Relaxed structures: Mg2CuInSe4

One point defect at a time was put into Mg2CuInSe4: Se vacancy (next to 1 In and 3 Mg); In vacancy. The perfect cell has 32 atoms. Its lattice was held, and the atoms relaxed.

Mg2CuInSe4 (Cm), relaxed in r2SCAN+D3(BJ)-ATM:
{"group": "Cm", "cell": {"a": 15.238, "b": 4.162, "c": 7.188, "beta": 118.07}, "sites": [["Cu", "2a", 0.001, 0, 0.0018], ["In", "2a", 0.0114, 0.5, 0.5404], ["Mg", "2a", 0.2541, 0.5, 0.0952], ["Mg", "2a", 0.2582, 0, 0.6152], ["Se", "2a", 0.0638, 0.5, 0.9362], ["Se", "2a", 0.0645, 0, 0.3903], ["Se", "2a", 0.3166, 0, 0.3327], ["Se", "2a", 0.3198, 0.5, 0.834]]}

A neutral Se vacancy (next to 1 In and 3 Mg) in Mg2CuInSe4 (Cm), 32-atom cell, relaxed in r2SCAN:
31
Lattice="3.393 4.1773 -6.3695 3.393 -4.1773 -6.3695 -11.9309 4.1773 -6.3383" pbc="T T T"
Se -6.697 4.079 -14.471
Se 1.027 2.089 -14.396
Se -2.908 2.089 -13.889
Mg -4.313 4.134 -13.39
Cu -0.797 2.089 -12.674
Cu -8.353 4.225 -12.657
Se -0.469 -0.036 -11.474
Se -8.198 2.089 -11.468
Se -0.469 4.213 -11.474
Se -8.351 6.266 -11.371
Se -4.708 -0.018 -10.804
Se 3.025 2.089 -10.819
Se -4.708 4.195 -10.804
Mg -6.042 2.089 -10.071
Mg -6.148 6.266 -10.052
Mg 1.657 0.071 -10.038
In -2.345 -0.013 -9.675
In -2.345 4.191 -9.675
In -9.913 2.089 -9.529
Se -10.09 4.276 -8.102
Se -2.333 2.089 -8.012
Se -6.408 2.089 -7.563
Se 1.365 -0.021 -7.549
Se 1.365 4.198 -7.549
Mg 0.029 -2.089 -6.998
Mg 0.106 2.089 -7.046
Mg -7.706 4.22 -7.02
Cu -4.268 2.089 -6.397
Cu -11.746 4.13 -6.288
Mg -1.736 -0.071 -3.669
In 1.241 2.089 -3.679

A neutral Se vacancy (next to 1 In and 3 Mg) in Mg2CuInSe4 (Cm), 32-atom cell, relaxed in PBEsol:
31
Lattice="3.382 4.1573 -6.3361 3.382 -4.1573 -6.3361 -11.8776 4.1573 -6.2973" pbc="T T T"
Se -6.686 4.048 -14.381
Se 1.005 2.079 -14.297
Se -2.859 2.079 -13.792
Mg -4.291 4.109 -13.32
Cu -0.765 2.079 -12.588
Cu -8.319 4.199 -12.588
Se -0.459 -0.04 -11.443
Se -8.16 2.079 -11.423
Se -0.459 4.197 -11.443
Se -8.323 6.236 -11.328
Se 3.014 2.079 -10.759
Se -4.683 -0.021 -10.745
Se -4.683 4.178 -10.745
Mg 1.671 0.032 -9.993
Mg -6.006 2.079 -10.009
Mg -6.118 6.236 -9.989
In -2.316 -0.012 -9.616
In -2.316 4.17 -9.616
In -9.873 2.079 -9.475
Se -10.068 4.267 -8.044
Se -2.35 2.079 -7.943
Se 1.39 -0.021 -7.492
Se -6.367 2.079 -7.504
Se 1.39 4.179 -7.492
Mg 0.023 -2.079 -6.967
Mg 0.095 2.079 -6.997
Mg -7.673 4.206 -6.984
Cu -4.244 2.079 -6.359
Cu -11.701 4.115 -6.252
Mg -1.711 -0.032 -3.657
In 1.224 2.079 -3.664

A neutral Se vacancy (next to 1 In and 3 Mg) in Mg2CuInSe4 (Cm), 32-atom cell, relaxed in r2SCAN+D3(BJ)-ATM:
31
Lattice="3.3797 4.1618 -6.3435 3.3797 -4.1618 -6.3435 -11.8744 4.1618 -6.3071" pbc="T T T"
Se -6.668 4.057 -14.416
Se 1.023 2.081 -14.332
Se -2.888 2.081 -13.822
Mg -4.296 4.115 -13.331
Cu -0.785 2.081 -12.608
Cu -8.315 4.209 -12.606
Se -0.453 -0.04 -11.428
Se -8.149 2.081 -11.423
Se -0.453 4.202 -11.428
Se -8.313 6.243 -11.322
Se -4.685 -0.02 -10.755
Se 3.012 2.081 -10.772
Se -4.685 4.182 -10.755
Mg 1.671 0.049 -9.999
Mg -6.006 2.081 -10.024
Mg -6.119 6.243 -10.002
In -2.323 -0.013 -9.633
In -2.323 4.174 -9.633
In -9.861 2.081 -9.492
Se -10.048 4.266 -8.072
Se -2.322 2.081 -7.972
Se 1.358 -0.021 -7.517
Se -6.388 2.081 -7.527
Se 1.358 4.183 -7.517
Mg 0.027 -2.081 -6.965
Mg 0.106 2.081 -6.993
Mg -7.675 4.209 -6.987
Cu -4.254 2.081 -6.372
Cu -11.695 4.115 -6.262
Mg -1.709 -0.049 -3.655
In 1.229 2.081 -3.673

A neutral In vacancy in Mg2CuInSe4 (Cm), 32-atom cell, spin-polarized, relaxed in r2SCAN:
31
Lattice="3.393 4.1773 -6.3695 3.393 -4.1773 -6.3695 -11.9309 4.1773 -6.3383" pbc="T T T"
Se 0.972 2.001 -14.436
Se -6.623 4.177 -14.355
Se -2.956 2.097 -13.99
Mg -4.188 4.177 -13.193
Cu -0.757 2.159 -12.802
Cu 6.759 0 -12.732
Se -0.528 4.177 -11.642
Se -0.653 0 -11.458
Se -8.236 2.092 -11.479
Se -8.236 6.262 -11.479
Se -4.749 0 -10.792
Se 2.942 2.081 -10.808
Se -4.539 4.177 -10.732
Mg 1.57 0 -10.111
Mg -5.935 2.205 -10.13
Mg -5.935 6.149 -10.13
In -10.035 2.077 -9.613
In -10.035 6.277 -9.613
In -2.456 0 -9.492
Se -2.421 2.176 -8.066
Se -10.01 4.177 -8.001
Se 1.267 0 -7.595
Se -6.349 2.081 -7.62
Se 1.278 4.177 -7.603
Mg -0.077 -2.088 -7.01
Mg -0.077 2.088 -7.01
Mg -7.554 4.177 -6.916
Cu 3.36 0 -6.367
Cu -4.15 2.018 -6.432
Se -0.451 2.096 -4.438
Mg -1.817 0 -3.763

A neutral In vacancy in Mg2CuInSe4 (Cm), 32-atom cell, spin-polarized, relaxed in PBEsol:
31
Lattice="3.382 4.1573 -6.3361 3.382 -4.1573 -6.3361 -11.8776 4.1573 -6.2973" pbc="T T T"
Se 0.946 1.964 -14.367
Se -6.603 4.157 -14.244
Se -2.92 2.09 -13.901
Mg -4.169 4.157 -13.098
Cu -0.757 2.131 -12.728
Se -0.538 4.157 -11.597
Se -0.662 0 -11.426
Se -8.192 2.086 -11.438
Se -8.192 6.228 -11.438
Se 2.939 2.072 -10.75
Se -4.737 0 -10.721
Se -4.429 4.157 -10.616
Mg 1.558 0 -10.066
Mg -5.904 2.214 -10.077
Mg -5.904 6.101 -10.077
In -9.976 2.068 -9.552
In -9.976 6.247 -9.552
In -2.442 0 -9.434
Se -2.436 2.194 -8.031
Se -9.982 4.157 -7.926
Se -6.302 2.068 -7.565
Se 1.278 0 -7.548
Se 1.299 4.157 -7.549
Mg -0.087 -2.08 -6.981
Mg -0.087 2.08 -6.981
Mg -7.522 4.157 -6.869
Cu 3.358 0 -6.353
Cu -4.139 2.026 -6.392
Cu 3.376 4.157 -6.342
Se -0.443 2.086 -4.414
Mg -1.82 0 -3.746

A neutral In vacancy in Mg2CuInSe4 (Cm), 32-atom cell, spin-polarized, relaxed in r2SCAN+D3(BJ)-ATM:
31
Lattice="3.3797 4.1618 -6.3435 3.3797 -4.1618 -6.3435 -11.8744 4.1618 -6.3071" pbc="T T T"
Se 0.965 1.98 -14.386
Se -6.587 4.162 -14.286
Se -2.943 2.088 -13.93
Mg -4.164 4.162 -13.13
Cu 6.736 0 -12.681
Cu -0.753 2.146 -12.746
Se -0.534 4.162 -11.587
Se -0.647 0 -11.414
Se -8.184 2.086 -11.428
Se -8.184 6.237 -11.428
Se 2.932 2.074 -10.763
Se -4.731 0 -10.743
Se -4.481 4.162 -10.669
Mg 1.566 0 -10.07
Mg -5.895 2.204 -10.084
Mg -5.895 6.12 -10.084
In -9.98 2.07 -9.568
In -9.98 6.254 -9.568
In -2.442 0 -9.449
Se -2.414 2.182 -8.043
Se -9.964 4.162 -7.958
Se 1.258 0 -7.563
Se -6.323 2.073 -7.586
Se 1.275 4.162 -7.57
Mg -0.083 -2.083 -6.984
Mg -0.083 2.083 -6.984
Mg -7.522 4.162 -6.882
Cu -4.132 2.016 -6.403
Cu 3.346 0 -6.345
Se -0.447 2.088 -4.42
Mg -1.812 0 -3.747
